Relaxed structures: R-3m LaCuO2(11-20) on I41/amd BaCu2O2(112)

3 cells of LaCuO2(11-20) on 2 of BaCu2O2(112), with [1-100] along [11-1]; the film is strained by −3.1% and −4.8% in the plane and +4.1% along its normal. The learned potential PET-MAD placed the film on the substrate, for up to three pairs of terminations. DFT then relaxed up to 6 Å on each side of the interface, with the rest of the substrate held and the rest of the film rigid, and the same atoms of each slab alone.

The interface (24 Ba, 78 Cu, 30 La and 108 O atoms), relaxed in r2SCAN+rVV10:
240
Lattice="6.4295 0 0 0 16.1014 0 0 0 51.2" pbc="T T F"
O 2.097 3.774 6.74
Cu 0.6 4.772 6.682
O 2.097 11.825 6.74
Cu 0.6 12.823 6.682
O 5.758 6.007 6.822
O 5.758 14.058 6.822
Ba 3.591 5.542 7.839
Ba 3.591 13.593 7.839
Ba 0.251 7.869 8.108
Ba 0.251 15.92 8.108
Cu 1.831 2.728 8.157
Cu 1.831 10.779 8.157
Cu 6.06 3.548 8.411
Cu 6.06 11.598 8.411
Cu 3.141 0.823 9.743
O 1.629 1.827 9.726
O 4.72 7.975 9.718
Cu 3.141 8.874 9.743
O 1.629 9.878 9.726
O 4.72 16.026 9.718
O 4.842 3.99 9.751
O 1.451 6.064 9.796
O 4.842 12.041 9.751
O 1.451 14.114 9.796
Cu 6.22 5.235 10.128
Cu 6.22 13.285 10.128
Ba 2.744 4.033 11.242
Cu 4.451 6.958 11.225
Ba 2.744 12.083 11.242
Cu 4.451 15.009 11.225
Ba 5.963 1.958 11.274
Cu 1.253 7.082 11.283
Ba 5.963 10.009 11.274
Cu 1.253 15.133 11.283
O 0.904 0 12.784
Cu 2.431 1.006 12.849
Cu 5.646 5.032 12.849
O 4.119 6.038 12.784
O 0.904 8.051 12.784
Cu 2.431 9.057 12.849
Cu 5.646 13.082 12.849
O 4.119 14.089 12.784
O 3.958 2.013 12.914
O 0.743 4.025 12.914
O 3.958 10.063 12.914
O 0.743 12.076 12.914
Ba 5.298 0 14.419
Cu 0.476 3.019 14.419
Cu 3.691 3.019 14.419
Ba 2.084 6.038 14.419
Ba 5.298 8.051 14.419
Cu 0.476 11.07 14.419
Cu 3.691 11.07 14.419
Ba 2.084 14.089 14.419
O 0.21 2.013 15.923
O 3.425 4.025 15.923
O 0.21 10.063 15.923
O 3.425 12.076 15.923
Cu 1.737 1.006 15.988
Cu 4.951 5.032 15.988
Cu 1.737 9.057 15.988
Cu 4.951 13.082 15.988
O 3.263 0 16.053
O 0.048 6.038 16.053
O 3.263 8.051 16.053
O 0.048 14.089 16.053
Ba 4.604 2.013 17.557
Ba 1.389 4.025 17.557
Cu 2.997 7.044 17.557
Cu 6.211 7.044 17.557
Ba 4.604 10.063 17.557
Ba 1.389 12.076 17.557
Cu 2.997 15.095 17.557
Cu 6.211 15.095 17.557
O 5.945 0 19.062
Cu 1.042 1.006 19.127
Cu 4.257 5.032 19.127
O 2.73 6.038 19.062
O 5.945 8.051 19.062
Cu 1.042 9.057 19.127
Cu 4.257 13.082 19.127
O 2.73 14.089 19.062
O 2.569 2.013 19.192
O 5.783 4.025 19.192
O 2.569 10.063 19.192
O 5.783 12.076 19.192
Ba 0.763 6.091 20.644
Ba 0.633 14.08 20.602
Ba 3.919 0.059 20.741
Cu 2.33 3.007 20.693
Cu 5.445 3.144 20.746
Cu 5.624 11.01 20.68
Cu 2.279 11.061 20.71
Ba 3.943 8.167 20.803
O 1.648 16.026 21.887
Cu 0.335 1.218 21.96
Cu 3.668 4.986 22.111
O 1.989 12.149 22.145
O 2.115 4.05 22.165
O 5.184 5.967 22.201
O 5.412 10.011 22.215
O 5.268 2.224 22.312
Cu 3.526 13.08 22.272
Cu 0.511 8.962 22.36
O 5.024 14.102 22.384
O 1.984 7.852 22.515
Ba 6.418 12.088 23.62
Cu 1.555 16.064 23.684
Ba 0.227 4.15 23.832
Cu 4.979 6.814 23.769
Cu 4.691 15.173 23.815
Cu 2.013 6.79 24.015
Ba 3.389 2.366 24.101
Ba 3.43 9.683 24.622
Cu 0.121 8.457 24.826
O 0.97 10.155 24.873
O 4.405 0.286 25.143
Cu 6.176 0.572 25.354
O 1.548 0.72 25.356
O 4.984 7.566 25.41
O 1.939 5.697 25.547
O 4.864 3.799 25.6
Cu 1.754 7.281 26.485
La 4.247 5.653 26.733
O 4.518 10.957 26.676
Cu 5.74 2.749 26.82
La 2.876 15.591 26.869
Cu 4.638 12.724 27.02
La 0.361 10.292 27.1
O 2.213 8.8 27.337
O 4.797 14.442 27.39
O 0.315 2.152 28.195
O 3.446 4.302 28.549
Cu 3.706 2.513 28.568
O 5.788 5.782 28.611
O 3.611 0.731 28.717
O 1.531 14.873 28.719
La 1.135 4.288 28.842
La 3.526 10.047 28.843
Cu 1.525 13.1 28.79
La 5.867 16.026 28.801
Cu 5.953 7.534 28.853
O 1.504 11.329 28.856
O 5.786 9.293 28.995
O 2.23 5.78 30.632
La 4.506 5.157 30.736
Cu 2.233 7.553 30.738
O 4.502 11.307 30.712
Cu 4.607 13.087 30.683
O 4.731 14.863 30.713
La 0.321 10.483 30.845
La 2.558 15.769 30.761
O 0.405 0.555 30.898
O 0.105 4.037 30.945
O 2.423 9.312 30.882
Cu 0.204 2.288 31.057
O 3.489 0.594 32.774
Cu 3.537 2.355 32.772
O 3.582 4.118 32.77
La 1.391 5.04 32.773
O 5.632 5.961 32.774
Cu 5.68 7.722 32.772
O 5.725 9.485 32.77
La 3.534 10.407 32.773
O 1.346 11.328 32.774
Cu 1.394 13.089 32.772
O 1.439 14.852 32.77
La 5.677 15.774 32.773
O 0.274 0.594 34.768
Cu 0.322 2.355 34.767
O 0.367 4.118 34.765
La 4.605 5.04 34.767
O 2.417 5.961 34.768
Cu 2.465 7.722 34.767
O 2.511 9.485 34.765
La 0.319 10.407 34.767
O 4.56 11.328 34.768
Cu 4.608 13.089 34.767
O 4.654 14.852 34.765
La 2.462 15.774 34.767
O 3.489 0.594 36.763
Cu 3.537 2.355 36.761
O 3.582 4.118 36.76
La 1.391 5.04 36.762
O 5.632 5.961 36.763
Cu 5.68 7.722 36.761
O 5.725 9.485 36.76
La 3.534 10.407 36.762
O 1.346 11.328 36.763
Cu 1.394 13.089 36.761
O 1.439 14.852 36.76
La 5.677 15.774 36.762
O 0.274 0.594 38.758
Cu 0.322 2.355 38.756
O 0.367 4.118 38.754
La 4.605 5.04 38.757
O 2.417 5.961 38.758
Cu 2.465 7.722 38.756
O 2.511 9.485 38.754
La 0.319 10.407 38.757
O 4.56 11.328 38.758
Cu 4.608 13.089 38.756
O 4.654 14.852 38.754
La 2.462 15.774 38.757
O 3.59 0.725 40.655
Cu 3.692 2.486 40.745
La 1.385 4.966 40.714
O 5.733 6.092 40.655
Cu 5.835 7.853 40.745
La 3.528 10.333 40.714
O 1.447 11.459 40.655
Cu 1.549 13.22 40.745
La 5.671 15.7 40.714
O 3.655 4.256 40.84
O 5.798 9.623 40.84
O 1.512 14.99 40.84
O 0.106 0.585 42.746
Cu 6.416 2.349 42.702
O 0.195 4.103 42.672
O 2.249 5.952 42.746
Cu 2.13 7.716 42.702
O 2.338 9.47 42.672
O 4.392 11.32 42.746
Cu 4.273 13.083 42.702
O 4.481 14.837 42.672
La 2.471 0.088 42.775
La 4.614 5.455 42.775
La 0.328 10.822 42.775
Cu 3.836 2.58 44.51
Cu 5.979 7.947 44.51
Cu 1.692 13.314 44.51
O 3.953 0.819 44.558
O 3.567 4.328 44.554
La 1.35 4.775 44.559
O 6.096 6.186 44.558
O 5.71 9.695 44.554
La 3.494 10.142 44.559
O 1.81 11.553 44.558
O 1.423 15.063 44.554
La 5.637 15.509 44.559

The strained slab of R-3m LaCuO2(11-20) alone (30 Cu, 30 La and 60 O atoms), relaxed in r2SCAN+rVV10:
120
Lattice="6.4295 0 0 0 16.1014 0 0 0 32" pbc="T T F"
O 4.179 2.603 6.923
La 4.261 4.869 7.428
O 2.175 5.611 7.515
O 4.456 15.111 7.502
La 2.829 0.667 7.608
Cu 5.821 2.241 7.597
O 2.05 9.195 7.616
La 0.338 10.676 7.553
Cu 4.487 13.312 7.634
Cu 2.059 7.407 7.653
O 4.644 11.523 7.711
O 0.988 1.99 8.338
O 5.752 5.804 9.061
Cu 5.945 7.59 9.123
O 1.678 15.089 9.054
O 5.843 9.388 9.246
Cu 1.712 13.3 9.174
La 3.523 10.133 9.259
O 1.48 11.524 9.346
La 1.256 4.391 9.375
La 5.813 15.604 9.373
O 3.596 4.165 9.488
O 3.839 0.74 9.694
Cu 4.104 2.491 9.864
O 2.197 5.842 11.181
Cu 2.199 7.614 11.218
O 4.509 11.21 11.227
O 0.326 0.535 11.345
La 4.557 5.332 11.296
O 2.408 9.369 11.34
La 0.326 10.464 11.311
Cu 4.561 12.976 11.263
O 4.702 14.727 11.331
La 2.518 15.757 11.328
Cu 0.01 2.277 11.422
O 0.084 4.044 11.45
O 3.487 0.61 13.298
Cu 3.535 2.371 13.296
O 3.58 4.134 13.295
La 1.388 5.056 13.297
O 5.63 5.978 13.298
Cu 5.678 7.738 13.296
O 5.723 9.501 13.295
La 3.532 10.423 13.297
O 1.343 11.345 13.298
Cu 1.391 13.105 13.296
O 1.437 14.868 13.295
La 5.675 15.79 13.297
O 0.272 0.61 15.293
Cu 0.32 2.371 15.291
O 0.365 4.134 15.29
La 4.603 5.056 15.292
O 2.415 5.978 15.293
Cu 2.463 7.738 15.291
O 2.508 9.501 15.29
La 0.317 10.423 15.292
O 4.558 11.345 15.293
Cu 4.606 13.105 15.291
O 4.652 14.868 15.29
La 2.46 15.79 15.292
O 3.487 0.61 17.287
Cu 3.535 2.371 17.286
O 3.58 4.134 17.284
La 1.388 5.056 17.287
O 5.63 5.978 17.287
Cu 5.678 7.738 17.286
O 5.723 9.501 17.284
La 3.532 10.423 17.287
O 1.343 11.345 17.287
Cu 1.391 13.105 17.286
O 1.437 14.868 17.284
La 5.675 15.79 17.287
O 0.272 0.61 19.282
Cu 0.32 2.371 19.28
O 0.365 4.134 19.279
La 4.603 5.056 19.281
O 2.415 5.978 19.282
Cu 2.463 7.738 19.28
O 2.508 9.501 19.279
La 0.317 10.423 19.281
O 4.558 11.345 19.282
Cu 4.606 13.105 19.28
O 4.652 14.868 19.279
La 2.46 15.79 19.281
O 3.587 0.741 21.18
La 1.383 4.982 21.239
O 5.731 6.108 21.18
La 3.526 10.35 21.239
O 1.444 11.475 21.18
La 5.669 15.717 21.239
Cu 3.69 2.502 21.27
Cu 5.833 7.869 21.27
Cu 1.547 13.236 21.27
O 3.653 4.272 21.364
O 5.796 9.639 21.364
O 1.51 15.006 21.364
Cu 6.414 2.365 23.227
O 0.193 4.119 23.196
Cu 2.128 7.732 23.227
O 2.336 9.486 23.196
Cu 4.271 13.099 23.227
O 4.479 14.854 23.196
La 2.469 0.104 23.3
O 0.104 0.602 23.27
La 4.612 5.471 23.3
O 2.247 5.969 23.27
La 0.326 10.838 23.3
O 4.39 11.336 23.27
Cu 3.833 2.596 25.035
Cu 5.976 7.963 25.035
Cu 1.69 13.331 25.035
O 3.951 0.836 25.082
O 3.564 4.345 25.079
La 1.348 4.791 25.083
O 6.094 6.203 25.082
O 5.707 9.712 25.079
La 3.491 10.159 25.083
O 1.808 11.57 25.082
O 1.421 15.079 25.079
La 5.635 15.526 25.083
